Relaxed point defects in HfRuTe (F-43m)

Each is one defect in a periodic cell, named by the atoms that it adds and removes. Nearby atoms may have rearranged, and its site needn't be the most stable one. Unless it was free, the lattice is the bulk crystal's, which may come from another functional.

One Hf vacancy (Hf15Ru16Te16, charge -2, atomic moments summing to 1.8 μB), loosely relaxed in r2SCAN+rVV10:
47
Lattice="-6.2415 6.2415 -6.2415 6.2415 6.2415 -6.2415 -6.2415 -6.2415 -6.2415" pbc="T T T"
Ru -4.681 4.677 -14.046
Te -9.423 0.005 -12.478
Hf -6.252 0.001 -12.482
Te -3.095 0.002 -12.48
Hf -9.357 3.121 -12.459
Te -6.241 3.124 -12.486
Hf -3.118 3.117 -12.499
Hf -6.238 6.243 -12.503
Te -3.119 6.24 -12.484
Ru -4.686 1.561 -10.923
Ru -7.79 4.689 -10.934
Ru -1.563 4.68 -10.925
Ru -4.679 7.801 -10.928
Ru -10.808 1.665 -10.823
Hf -9.358 0.025 -9.363
Te -6.241 -0.003 -9.36
Hf -3.117 -0.017 -9.367
Te 0.006 0.005 -9.443
Hf -6.235 3.12 -9.362
Te -3.112 3.116 -9.367
Hf 0.029 3.12 -9.364
Hf -3.121 6.228 -9.358
Te 0 6.24 -9.362
Hf -0.015 9.365 -9.366
Te -9.33 3.149 -9.335
Ru -4.682 -1.562 -7.807
Ru -7.79 1.549 -7.796
Ru -1.561 1.558 -7.804
Ru -4.655 4.646 -7.836
Ru 1.551 4.692 -7.792
Ru -1.554 7.795 -7.806
Ru 4.631 7.825 -7.846
Hf -3.121 3.124 -6.255
Te -6.236 -3.191 -6.237
Hf -6.238 -0.016 -6.24
Te -3.118 0 -6.244
Te -6.238 3.141 -6.239
Te 0 3.121 -6.243
Hf 3.12 3.121 -6.235
Ru -4.677 1.555 -4.681
Ru 4.622 4.627 -4.652
Ru -1.554 4.676 -4.687
Hf -3.12 0.005 -3.119
Te 0.003 0.002 -3.102
Te -3.126 3.127 -3.127
Hf -0.013 3.117 -3.118
Te 3.113 3.112 -3.113

One Hf vacancy (Hf15Ru16Te16, charge +1, atomic moments summing to 0.9 μB), relaxed in r2SCAN+rVV10:
47
Lattice="-6.2415 6.2415 -6.2415 6.2415 6.2415 -6.2415 -6.2415 -6.2415 -6.2415" pbc="T T T"
Hf -6.22 3.136 -15.618
Te -6.24 6.242 -15.605
Ru -4.657 4.659 -14.051
Hf -6.249 0.004 -12.479
Te -3.159 0.002 -12.481
Hf -9.366 3.111 -12.496
Te -6.24 3.126 -12.484
Hf -3.108 3.107 -12.462
Te -3.117 6.24 -12.481
Ru -10.918 1.535 -10.949
Ru -4.683 1.582 -10.901
Ru -1.582 4.672 -10.899
Ru -4.658 7.821 -10.92
Hf -9.366 -0.013 -9.373
Te -6.24 -0.001 -9.357
Hf -3.108 0.021 -9.376
Te -9.381 3.098 -9.385
Hf -6.275 3.131 -9.352
Hf -0.003 3.11 -9.373
Te -6.238 6.242 -9.399
Te 0.001 6.242 -9.361
Hf 3.13 6.21 -9.351
Hf -6.22 -3.135 -9.347
Te -3.15 3.157 -9.326
Hf -3.129 6.267 -9.347
Te 3.155 9.328 -9.327
Ru -4.657 -1.568 -7.824
Ru -7.812 1.556 -7.812
Ru -1.582 1.584 -7.812
Ru 1.552 4.671 -7.812
Ru 4.709 7.731 -7.759
Ru -1.555 7.821 -7.824
Ru -4.733 4.734 -7.749
Hf 0.005 0.004 -6.255
Hf 3.13 3.132 -6.273
Te -6.24 -3.121 -6.242
Hf -6.237 -0.013 -6.238
Te -3.117 0.002 -6.243
Te -6.238 3.085 -6.241
Hf -3.129 3.136 -6.216
Te 0.001 3.122 -6.241
Te -3.101 6.24 -6.243
Ru 4.708 4.724 -4.752
Ru -1.57 -1.571 -4.685
Ru -4.658 1.564 -4.662
Ru -1.556 4.659 -4.662
Te 3.155 3.156 -3.155

One Hf vacancy (Hf15Ru16Te16, charge -1, atomic moments summing to 2.7 μB), relaxed in r2SCAN+rVV10:
47
Lattice="-6.2415 6.2415 -6.2415 6.2415 6.2415 -6.2415 -6.2415 -6.2415 -6.2415" pbc="T T T"
Te -9.354 3.127 -15.609
Ru -4.671 4.672 -14.041
Te -9.377 0.001 -12.482
Te -3.101 0.001 -12.482
Hf -9.366 3.112 -12.483
Te -6.24 3.122 -12.482
Hf -3.113 3.113 -12.485
Hf -6.24 6.241 -12.484
Te -3.119 6.243 -12.483
Hf -3.112 9.369 -12.483
Ru -10.904 1.575 -10.908
Ru -4.686 1.564 -10.919
Ru -7.808 4.672 -10.928
Ru -1.567 4.684 -10.916
Ru -4.671 7.808 -10.929
Ru -1.576 10.906 -10.907
Te -9.354 -3.126 -9.356
Hf -9.366 0 -9.371
Te -6.24 0.001 -9.361
Hf -3.113 -0.002 -9.37
Te 0.002 0.001 -9.373
Hf -6.24 3.126 -9.358
Te -3.125 3.127 -9.356
Hf 0.001 3.116 -9.367
Hf -3.125 6.24 -9.356
Te 0.002 6.242 -9.362
Hf 0.003 9.367 -9.368
Ru -4.671 -1.557 -7.811
Ru -7.808 1.555 -7.811
Ru -1.567 1.567 -7.799
Ru -4.661 4.664 -7.819
Ru 1.556 4.675 -7.808
Ru -1.551 7.806 -7.809
Te -6.24 -3.131 -6.241
Hf -6.24 -0.001 -6.242
Te -3.119 0 -6.24
Te -6.24 3.133 -6.241
Hf -3.125 3.127 -6.244
Te 0.002 3.121 -6.241
Hf 0.002 6.242 -6.241
Ru -4.671 1.554 -4.675
Ru -1.551 4.674 -4.677
Te -3.126 -3.126 -3.126
Hf -3.112 0.001 -3.114
Te 0.002 0.001 -3.109
Hf 0.003 3.115 -3.117
Ru -1.576 1.576 -1.577

One Te vacancy (Hf16Ru16Te15, charge -2, atomic moments summing to 1.4 μB), relaxed in r2SCAN+rVV10:
47
Lattice="-6.2415 6.2415 -6.2415 6.2415 6.2415 -6.2415 -6.2415 -6.2415 -6.2415" pbc="T T T"
Ru -4.688 4.683 -14.05
Te -3.113 0.005 -12.481
Te -6.242 3.098 -12.486
Hf -3.119 3.13 -12.489
Te -3.134 6.257 -12.5
Ru -10.979 1.499 -10.988
Ru -4.661 1.566 -10.92
Ru -7.748 4.698 -10.944
Ru -1.56 4.688 -10.935
Ru 1.553 7.798 -10.926
Te -6.242 0 -9.388
Hf -3.119 -0.003 -9.357
Te -0.004 -0.002 -9.361
Hf -9.371 0.085 -9.376
Hf -6.232 3.12 -9.366
Te -3.083 3.122 -9.364
Hf 0.107 3.121 -9.366
Hf -3.119 6.242 -9.377
Te -0.003 6.245 -9.368
Hf 3.112 6.156 -9.356
Hf -0.008 9.362 -9.366
Te 3.11 9.363 -9.364
Ru -4.688 -1.563 -7.804
Ru -7.747 1.541 -7.789
Ru -1.56 1.551 -7.799
Ru -4.662 4.672 -7.814
Ru -1.573 7.808 -7.807
Ru 1.505 4.742 -7.745
Hf -6.27 0.022 -6.269
Hf 3.112 3.131 -6.333
Te -6.246 -3.116 -6.246
Hf -3.13 -3.131 -6.16
Te -3.135 -0.014 -6.229
Hf -0.029 -0.024 -6.222
Te -6.242 3.143 -6.243
Hf -3.119 3.11 -6.244
Te -0.003 3.118 -6.242
Hf -6.238 6.243 -6.243
Te -3.113 6.238 -6.249
Hf 0.003 6.24 -6.247
Ru 1.553 1.56 -4.69
Ru -1.573 4.679 -4.678
Ru 4.668 4.672 -4.687
Te 0 0.002 -3.102
Hf -0.007 3.12 -3.125
Te 3.11 3.122 -3.124
Ru -1.573 1.558 -1.573

One interstitial Te atom (Hf16Ru16Te17, charge +2), loosely relaxed in r2SCAN+rVV10:
49
Lattice="-6.2415 6.2415 -6.2415 6.2415 6.2415 -6.2415 -6.2415 -6.2415 -6.2415" pbc="T T T"
Hf -6.246 3.181 -15.6
Te -6.232 6.225 -15.617
Ru -7.856 1.616 -13.991
Ru -4.672 4.682 -14.047
Te -9.371 0.005 -12.475
Hf -6.243 0.004 -12.463
Te -6.233 3.128 -12.476
Hf -3.14 3.11 -12.493
Hf -6.239 6.221 -12.474
Te -3.108 6.224 -12.473
Hf -3.114 9.35 -12.465
Ru -4.668 1.559 -10.938
Ru -7.766 4.668 -10.921
Ru -1.5 4.687 -10.942
Ru -4.671 7.792 -10.932
Ru 1.557 7.836 -10.925
Te 1.267 4.392 -10.68
Hf -9.358 -0.022 -9.361
Te -6.232 -0.012 -9.374
Hf -3.132 -0.02 -9.367
Hf -6.17 3.108 -9.359
Te -3.12 3.128 -9.374
Te -6.234 6.226 -9.377
Hf -3.137 6.24 -9.364
Hf -0.156 2.929 -9.15
Te -9.121 3 -9.241
Te -0.12 6.474 -9.233
Ru -4.681 -1.565 -7.86
Ru -4.669 4.687 -7.808
Ru 1.574 4.692 -7.839
Ru -7.746 1.497 -7.75
Ru -1.637 1.483 -7.735
Te -6.371 -3.259 -6.506
Hf -3.098 -3.093 -6.273
Hf -6.206 0.016 -6.27
Te -3.094 0.018 -6.268
Hf -6.244 6.214 -6.255
Te -6.232 3.124 -6.235
Hf -3.134 3.115 -6.231
Te 0.007 3.126 -6.217
Te 3.112 6.227 -6.247
Ru -4.666 -4.634 -4.705
Ru -1.565 4.688 -4.69
Ru 4.683 4.682 -4.698
Hf -3.111 0.007 -3.16
Hf -0.006 3.106 -3.194
Te -3.132 3.124 -3.132
Te 3.113 3.124 -3.133
Ru -1.624 1.486 -1.633

Hf in place of one Ru atom (Hf17Ru15Te16, charge -2), loosely relaxed in r2SCAN+rVV10:
48
Lattice="-6.2415 6.2415 -6.2415 6.2415 6.2415 -6.2415 -6.2415 -6.2415 -6.2415" pbc="T T T"
Hf -3.091 6.177 -15.554
Ru -4.698 4.651 -14.025
Ru -1.55 7.799 -14.023
Hf -9.244 3.185 -12.576
Te -9.403 0.03 -12.467
Te -3.125 0.005 -12.47
Te -6.235 3.111 -12.475
Hf -3.151 3.124 -12.491
Te -0.079 3.188 -12.54
Te -3.154 6.256 -12.488
Hf -0.024 6.255 -12.491
Te -0.007 9.336 -12.478
Hf 1.468 1.642 -10.984
Ru -4.692 1.551 -10.928
Ru -7.766 4.711 -10.918
Ru -1.633 4.736 -10.928
Ru 1.551 7.796 -10.924
Ru -1.602 10.87 -10.917
Te -6.259 0.007 -9.376
Hf -3.128 -0.016 -9.355
Te 0.001 0.019 -9.369
Hf -6.258 3.115 -9.363
Te -3.142 3.106 -9.377
Te 3.098 3.106 -9.37
Hf -3.127 6.232 -9.351
Te -0.001 6.245 -9.372
Hf 3.124 6.233 -9.354
Hf -0.014 9.361 -9.361
Te 3.103 9.36 -9.373
Hf -0.123 3.214 -9.235
Ru -4.699 -1.523 -7.844
Ru -1.612 1.553 -7.76
Ru -4.696 4.625 -7.84
Ru 1.557 4.713 -7.764
Ru -1.525 7.798 -7.838
Ru 4.635 7.798 -7.841
Hf -6.302 6.102 -6.326
Hf -0.015 6.232 -6.252
Te -3.141 -0.005 -6.231
Hf -0.023 -0.007 -6.247
Hf -3.131 3.121 -6.249
Te -0.002 3.112 -6.232
Hf 3.115 3.122 -6.245
Ru 1.545 1.56 -4.684
Ru -1.547 4.648 -4.696
Te 0.005 0.007 -3.125
Hf -0.02 3.125 -3.141
Te 3.099 3.104 -3.124

Hf in place of one Ru atom (Hf17Ru15Te16, charge -4), loosely relaxed in r2SCAN+rVV10:
48
Lattice="-6.2415 6.2415 -6.2415 6.2415 6.2415 -6.2415 -6.2415 -6.2415 -6.2415" pbc="T T T"
Hf -6.251 3.123 -15.601
Ru -4.699 4.636 -14.004
Hf -9.293 3.186 -12.553
Te -9.374 0.015 -12.472
Te -3.113 0.015 -12.472
Te -6.247 3.108 -12.472
Hf -3.113 3.128 -12.497
Te -3.133 6.253 -12.491
Hf -3.108 9.371 -12.492
Ru -4.68 1.558 -10.93
Ru -1.6 4.725 -10.946
Ru -4.68 7.8 -10.928
Ru -1.601 10.877 -10.913
Hf -6.251 -3.114 -9.365
Te -6.247 0.016 -9.38
Hf -3.113 -0.009 -9.36
Te 0.013 0.015 -9.378
Hf -6.247 3.128 -9.359
Te -3.113 3.106 -9.381
Hf -3.109 6.233 -9.364
Te 0.015 6.238 -9.375
Te -6.228 6.252 -9.36
Hf -9.293 -0.065 -9.302
Hf -0.069 3.187 -9.301
Ru -4.699 -1.516 -7.852
Ru -4.661 4.634 -7.853
Ru -1.518 7.785 -7.852
Ru -1.6 1.543 -7.763
Ru -7.76 1.576 -7.763
Ru 1.581 4.724 -7.764
Hf -6.252 -0.004 -6.255
Hf -0.01 -0.009 -6.25
Hf -3.109 3.124 -6.255
Hf -0.005 6.233 -6.255
Te -6.228 -3.132 -6.232
Te -3.132 -0.003 -6.235
Te -6.227 3.127 -6.235
Te 0.015 3.112 -6.249
Hf -4.679 -4.678 -4.684
Ru -1.518 -1.517 -4.671
Ru -4.68 1.56 -4.687
Ru -1.517 4.636 -4.704
Te -3.131 -3.132 -3.136
Hf -3.108 -0.004 -3.118
Te -3.133 3.128 -3.133
Te 3.109 3.113 -3.119
Ru -1.601 1.575 -1.611
Hf -0.065 -0.064 -0.068

Hf in place of one Ru atom (Hf17Ru15Te16, charge -1, atomic moments summing to 0.9 μB), loosely relaxed in r2SCAN+rVV10:
48
Lattice="-6.2415 6.2415 -6.2415 6.2415 6.2415 -6.2415 -6.2415 -6.2415 -6.2415" pbc="T T T"
Hf -3.107 6.204 -15.572
Ru -4.696 4.664 -14.037
Ru -1.558 7.799 -14.033
Hf -9.242 3.171 -12.555
Te -0.132 3.242 -12.599
Te -9.39 0.007 -12.476
Te -3.124 0.003 -12.469
Te -6.227 3.115 -12.477
Hf -3.161 3.121 -12.487
Te -3.149 6.254 -12.489
Hf -0.02 6.266 -12.487
Te -0.01 9.329 -12.477
Hf 1.426 1.672 -11.04
Ru -4.686 1.555 -10.925
Ru -7.766 4.699 -10.919
Ru -1.63 4.733 -10.913
Ru 1.551 7.793 -10.922
Ru -1.593 10.866 -10.916
Te -6.255 0.007 -9.371
Hf -3.125 -0.016 -9.356
Te -0.004 0.002 -9.366
Hf -6.254 3.113 -9.363
Te -3.135 3.106 -9.369
Te 3.099 3.109 -9.364
Hf -3.127 6.231 -9.353
Te -0.001 6.243 -9.366
Hf 3.12 6.228 -9.353
Hf -0.011 9.354 -9.36
Te 3.1 9.363 -9.373
Hf -0.087 3.201 -9.228
Ru -4.681 -1.525 -7.843
Ru -1.596 1.551 -7.762
Ru -4.696 4.624 -7.829
Ru 1.553 4.708 -7.757
Ru -1.528 7.796 -7.822
Ru 4.628 7.789 -7.845
Hf -6.301 6.097 -6.327
Te -3.136 -0.005 -6.229
Hf -0.016 -0.007 -6.242
Hf -3.129 3.11 -6.242
Te -0.005 3.114 -6.219
Hf 3.113 3.119 -6.24
Hf -0.007 6.235 -6.241
Ru 1.548 1.556 -4.68
Ru -1.557 4.661 -4.688
Te 0 0.005 -3.124
Hf -0.016 3.122 -3.148
Te 3.103 3.105 -3.122

Hf in place of one Ru atom (Hf17Ru15Te16, charge -3, atomic moments summing to 0.9 μB), loosely relaxed in r2SCAN+rVV10:
48
Lattice="-6.2415 6.2415 -6.2415 6.2415 6.2415 -6.2415 -6.2415 -6.2415 -6.2415" pbc="T T T"
Hf -6.251 3.126 -15.603
Ru -4.7 4.646 -14.012
Ru -1.526 7.812 -14.005
Te -3.112 0.016 -12.471
Te -6.247 3.114 -12.477
Hf -3.119 3.128 -12.496
Te 0.004 3.108 -12.472
Te -3.131 6.251 -12.487
Hf -10.865 1.559 -10.928
Ru -4.683 1.558 -10.93
Ru -1.593 4.716 -10.941
Ru -1.596 10.885 -10.915
Hf -6.252 -3.115 -9.362
Te -6.247 0.011 -9.374
Hf -3.119 -0.007 -9.36
Te 0.004 0.015 -9.379
Hf -6.245 3.122 -9.366
Te -3.112 3.106 -9.382
Te -6.232 6.249 -9.361
Hf -3.115 6.233 -9.377
Te 0.011 6.239 -9.372
Hf -9.315 -0.048 -9.314
Te 3.134 3.146 -9.342
Hf -0.054 3.183 -9.305
Ru -4.671 4.63 -7.858
Ru -1.524 7.79 -7.852
Ru -4.7 -1.524 -7.842
Ru -1.593 1.547 -7.772
Ru 1.573 4.726 -7.762
Hf -3.073 -3.067 -6.294
Hf -6.251 -0.005 -6.252
Hf -0.01 -0.006 -6.251
Hf -3.115 3.112 -6.255
Hf -6.296 6.178 -6.31
Te -3.101 6.213 -6.277
Te -3.131 0 -6.237
Te -6.233 3.126 -6.239
Te 0.011 3.116 -6.248
Hf 3.128 3.128 -6.239
Hf 0 6.239 -6.249
Ru -1.526 -1.516 -4.676
Ru -4.685 1.561 -4.687
Ru 1.557 1.56 -4.685
Ru -1.524 4.636 -4.698
Hf -3.114 0.008 -3.118
Te -3.131 3.126 -3.132
Te 3.11 3.114 -3.12
Ru -1.596 1.573 -1.602

Hf in place of one Te atom (Hf17Ru16Te15, charge +2, atomic moments summing to 1.7 μB), loosely relaxed in r2SCAN+rVV10:
48
Lattice="-6.2415 6.2415 -6.2415 6.2415 6.2415 -6.2415 -6.2415 -6.2415 -6.2415" pbc="T T T"
Hf -6.222 6.259 -18.691
Ru -4.636 7.836 -17.113
Hf -3.14 6.181 -15.596
Ru -1.563 1.559 -14.027
Ru -4.715 4.664 -14.022
Te -9.341 -0.005 -12.473
Te -6.252 3.069 -12.472
Hf -3.128 3.118 -12.477
Te -0.011 3.133 -12.473
Te -3.17 6.244 -12.484
Hf -0.056 6.269 -12.512
Te -0.009 9.396 -12.477
Ru -1.562 -1.561 -10.908
Ru -4.665 1.536 -10.931
Ru -7.844 4.612 -10.856
Ru -1.575 4.695 -10.939
Ru 1.526 7.798 -10.932
Te -3.138 -3.127 -9.354
Te -6.251 -0.005 -9.396
Hf -9.34 3.112 -9.353
Hf -6.134 3.113 -9.354
Te -3.1 3.115 -9.354
Hf -0.037 3.112 -9.355
Hf -3.128 6.235 -9.361
Te -0.011 6.233 -9.373
Hf 3.103 6.284 -9.356
Hf -0.017 9.353 -9.355
Te 3.103 9.356 -9.354
Hf -3.129 -0.01 -9.35
Te -0.013 -0.006 -9.332
Ru -7.845 1.61 -7.855
Ru -4.714 -1.555 -7.802
Ru -1.577 1.529 -7.773
Ru 1.606 4.627 -7.839
Ru -4.665 4.687 -7.78
Ru -1.562 7.783 -7.804
Hf -3.14 -3.128 -6.285
Hf 0.02 6.207 -6.26
Te -3.169 -0.017 -6.223
Hf -0.056 -0.045 -6.198
Hf -3.128 3.106 -6.232
Te -0.013 3.092 -6.234
Hf 3.103 3.111 -6.182
Te 3.141 6.234 -6.234
Ru 1.526 1.536 -4.668
Ru -1.562 4.663 -4.684
Te -0.01 -0.008 -3.068
Hf -0.017 3.113 -3.113

Hf in place of one Te atom (Hf17Ru16Te15, charge +1, atomic moments summing to 0.8 μB), loosely relaxed in r2SCAN+rVV10:
48
Lattice="-6.2415 6.2415 -6.2415 6.2415 6.2415 -6.2415 -6.2415 -6.2415 -6.2415" pbc="T T T"
Hf -3.139 6.209 -15.596
Ru -1.564 1.554 -14.031
Ru -4.714 4.669 -14.025
Te -9.355 -0.003 -12.471
Hf 0.008 0.008 -12.459
Te -6.248 3.077 -12.476
Hf -3.128 3.118 -12.482
Te -0.014 3.124 -12.474
Te -3.156 6.247 -12.487
Hf -0.046 6.258 -12.502
Te -0.006 9.39 -12.474
Ru -1.563 -1.563 -10.913
Ru -4.661 1.537 -10.93
Ru 1.59 1.591 -10.875
Ru -7.823 4.617 -10.862
Ru -1.581 4.696 -10.941
Ru 1.525 7.793 -10.928
Te -3.14 -3.126 -9.354
Te -6.248 -0.008 -9.389
Hf -9.339 3.11 -9.353
Hf -6.124 3.114 -9.354
Te -3.099 3.116 -9.354
Hf -0.046 3.111 -9.355
Hf -3.128 6.24 -9.361
Te -0.014 6.234 -9.364
Hf 3.102 6.252 -9.356
Hf -0.018 9.353 -9.355
Te 3.102 9.354 -9.354
Hf -3.129 -0.014 -9.35
Te -0.016 -0.006 -9.34
Ru -4.715 -1.558 -7.797
Ru -1.583 1.527 -7.77
Ru -7.824 1.605 -7.85
Ru 1.589 4.63 -7.835
Ru -4.662 4.687 -7.78
Ru -1.564 7.786 -7.8
Hf -3.139 -3.129 -6.255
Te -3.156 -0.02 -6.22
Hf -0.045 -0.034 -6.209
Hf -3.129 3.107 -6.228
Te -0.015 3.101 -6.234
Hf 3.102 3.112 -6.211
Hf 0.009 6.217 -6.249
Te 3.126 6.231 -6.237
Ru 1.526 1.539 -4.673
Ru -1.564 4.667 -4.681
Te -0.007 -0.005 -3.077
Hf -0.018 3.113 -3.113

Hf in place of one Te atom (Hf17Ru16Te15, charge -1, atomic moments summing to 0.8 μB), loosely relaxed in r2SCAN+rVV10:
48
Lattice="-6.2415 6.2415 -6.2415 6.2415 6.2415 -6.2415 -6.2415 -6.2415 -6.2415" pbc="T T T"
Ru -4.663 7.808 -17.141
Te -3.14 3.114 -15.595
Hf -3.14 6.227 -15.598
Ru -1.565 1.555 -14.03
Ru -4.713 4.667 -14.023
Hf -6.257 -0.003 -12.47
Te -3.128 -0.005 -12.472
Te -6.249 3.098 -12.477
Hf -3.128 3.118 -12.477
Te -0.012 3.108 -12.476
Te -3.139 6.241 -12.481
Hf -0.021 6.238 -12.481
Te -0.007 9.372 -12.472
Ru -1.566 -1.564 -10.912
Ru -4.67 1.542 -10.925
Ru -7.82 4.636 -10.88
Ru -1.574 4.692 -10.936
Ru 1.528 7.796 -10.929
Te -3.14 -3.127 -9.354
Te -6.248 -0.01 -9.371
Te -0.013 -0.009 -9.359
Hf -9.347 3.11 -9.353
Hf -6.179 3.112 -9.354
Te -3.098 3.115 -9.353
Hf 0.015 3.112 -9.355
Hf -3.127 6.235 -9.361
Hf 3.101 6.238 -9.353
Hf -0.018 9.353 -9.354
Hf -3.128 -0.01 -9.349
Te -0.012 6.235 -9.348
Ru -4.713 -1.557 -7.799
Ru -1.573 1.531 -7.775
Ru -7.818 1.585 -7.83
Ru -4.671 4.682 -7.785
Ru 1.578 4.657 -7.811
Ru -1.566 7.786 -7.8
Hf -3.14 -3.131 -6.235
Te -3.139 -0.013 -6.227
Hf -0.022 -0.015 -6.228
Hf -3.128 3.106 -6.232
Te -0.012 3.12 -6.233
Hf 3.102 3.114 -6.233
Te -3.127 6.232 -6.236
Hf 6.227 6.227 -6.239
Ru 1.528 1.538 -4.672
Ru -1.566 4.666 -4.681
Te -0.007 -0.004 -3.097
Hf -0.018 3.112 -3.113

Ru in place of one Hf atom (Hf15Ru17Te16, charge +2, atomic moments summing to 1.9 μB), relaxed in r2SCAN+rVV10:
48
Lattice="-6.2415 6.2415 -6.2415 6.2415 6.2415 -6.2415 -6.2415 -6.2415 -6.2415" pbc="T T T"
Ru -4.674 4.644 -14.063
Te -6.256 3.109 -12.497
Hf -3.124 3.091 -12.465
Te -3.135 6.228 -12.496
Ru -4.699 1.562 -10.922
Ru -1.598 4.662 -10.918
Ru -4.676 7.805 -10.939
Hf -9.392 -0.051 -9.394
Te -6.256 -0.014 -9.374
Hf -3.124 0.018 -9.392
Hf -6.294 3.116 -9.368
Hf -0.052 3.092 -9.391
Te 3.058 3.061 -9.423
Te -0.015 6.229 -9.376
Hf -3.149 6.259 -9.365
Hf 0.018 9.358 -9.39
Te -0.016 -0.014 -9.328
Te -3.183 3.149 -9.334
Ru -4.674 -1.579 -7.839
Ru -7.841 1.544 -7.84
Ru -1.598 1.565 -7.821
Ru 1.543 4.645 -7.838
Ru -1.576 7.804 -7.836
Ru -4.788 4.753 -7.731
Hf -3.151 -3.152 -6.293
Te -6.258 -3.086 -6.257
Hf -6.258 -0.017 -6.258
Te -3.135 -0.013 -6.255
Hf -0.016 -0.016 -6.259
Te -6.258 3.052 -6.257
Te -0.015 3.108 -6.254
Hf 3.117 3.118 -6.293
Te -3.092 6.226 -6.257
Hf -0.017 6.226 -6.258
Te 3.056 6.227 -6.256
Hf -3.149 3.118 -6.224
Ru -4.79 -4.79 -4.791
Ru 4.754 4.754 -4.79
Ru -1.6 -1.598 -4.698
Ru -4.676 1.544 -4.678
Ru -1.576 4.647 -4.679
Te -0.016 -0.015 -3.19
Te 3.149 3.149 -3.18
Hf -3.125 -0.052 -3.124
Te -3.092 3.062 -3.092
Hf 0.019 3.093 -3.125
Ru -1.487 1.452 -1.487
Ru -0.018 -0.019 -0.02

Ru in place of one Te atom (Hf16Ru17Te15, charge -2, atomic moments summing to 1.9 μB), relaxed in r2SCAN+rVV10:
48
Lattice="-6.2415 6.2415 -6.2415 6.2415 6.2415 -6.2415 -6.2415 -6.2415 -6.2415" pbc="T T T"
Te -3.129 3.117 -15.595
Te -6.259 6.222 -15.595
Hf -3.126 6.357 -15.594
Ru -3.131 9.349 -15.599
Ru -7.816 1.551 -14.027
Ru -4.686 4.686 -14.034
Te -9.385 0 -12.468
Hf -6.266 -0.003 -12.472
Te -6.242 3.112 -12.485
Hf -3.131 3.113 -12.481
Te -0.018 3.115 -12.487
Hf -6.236 6.236 -12.48
Te -3.114 6.241 -12.48
Hf 0.01 6.227 -12.471
Te 0.003 9.357 -12.461
Ru -7.816 -1.557 -10.918
Ru -4.677 1.543 -10.925
Ru 1.506 1.564 -10.906
Ru -7.77 4.656 -10.9
Ru -1.581 4.68 -10.925
Ru -4.685 7.791 -10.933
Ru 1.559 7.78 -10.915
Te -6.24 -0.019 -9.357
Hf -3.129 -0.014 -9.355
Te -3.128 3.115 -9.353
Hf 0.004 3.114 -9.354
Hf 3.109 6.117 -9.352
Hf -3.13 6.237 -9.356
Te -0.017 6.246 -9.358
Hf -0.009 9.354 -9.354
Hf -6.261 3.11 -9.349
Ru -4.683 -1.57 -7.785
Ru -1.581 1.54 -7.785
Ru -7.753 1.552 -7.796
Ru -4.676 4.683 -7.785
Ru 1.498 4.671 -7.8
Ru 4.667 7.78 -7.795
Hf 3.114 3.113 -6.363
Te -3.114 -0.014 -6.226
Hf -3.129 3.112 -6.23
Te -0.016 3.112 -6.221
Te 3.097 6.229 -6.24
Hf 6.216 6.229 -6.24
Hf -3.131 -3.13 -6.122
Ru 4.667 4.673 -4.691
Te 0.001 0.004 -3.112
Hf -0.009 3.112 -3.115
Te 3.113 3.114 -3.117

Ru in place of one Te atom (Hf16Ru17Te15, charge -4, atomic moments summing to 1.7 μB), relaxed in r2SCAN+rVV10:
48
Lattice="-6.2415 6.2415 -6.2415 6.2415 6.2415 -6.2415 -6.2415 -6.2415 -6.2415" pbc="T T T"
Te -6.25 6.228 -15.623
Ru -4.674 4.693 -14.057
Ru -7.814 1.564 -14.037
Hf -3.105 9.37 -12.664
Hf -6.281 0.028 -12.457
Te -3.145 0.006 -12.479
Te -6.227 3.132 -12.501
Hf -3.122 3.121 -12.485
Te -3.104 6.238 -12.481
Hf -6.21 6.272 -12.519
Hf -9.343 3.111 -12.312
Ru 1.477 1.498 -10.984
Ru -7.71 4.758 -11.002
Ru -7.813 -1.553 -10.922
Ru -4.687 1.568 -10.918
Ru -1.559 4.676 -10.926
Te -6.226 -0.016 -9.354
Hf -3.122 0 -9.365
Hf -9.344 0.167 -9.375
Hf -6.396 3.119 -9.368
Te -3.12 3.121 -9.364
Hf 0.134 3.121 -9.365
Ru 3.103 3.12 -9.367
Hf -3.121 6.237 -9.368
Hf -0.001 9.36 -9.366
Te -0.007 6.254 -9.349
Ru -4.675 -1.572 -7.79
Ru -1.56 1.56 -7.81
Ru -4.687 4.669 -7.815
Ru -7.713 1.483 -7.733
Ru 1.474 4.745 -7.742
Te -6.249 -3.139 -6.256
Hf 6.204 6.211 -6.275
Hf -6.211 -0.033 -6.215
Te -3.104 0.005 -6.248
Te -6.227 3.108 -6.229
Hf -3.121 3.117 -6.249
Te -0.006 3.137 -6.233
Te -3.145 6.235 -6.25
Ru -4.675 1.542 -4.678
Ru 1.568 1.567 -4.703
Ru 4.671 4.673 -4.7
Hf -3.105 -0.176 -3.116
Te 0.016 0.018 -3.135
Te -3.122 3.119 -3.123
Hf 0 3.119 -3.126
Te 3.119 3.121 -3.124
Ru -1.57 1.545 -1.569
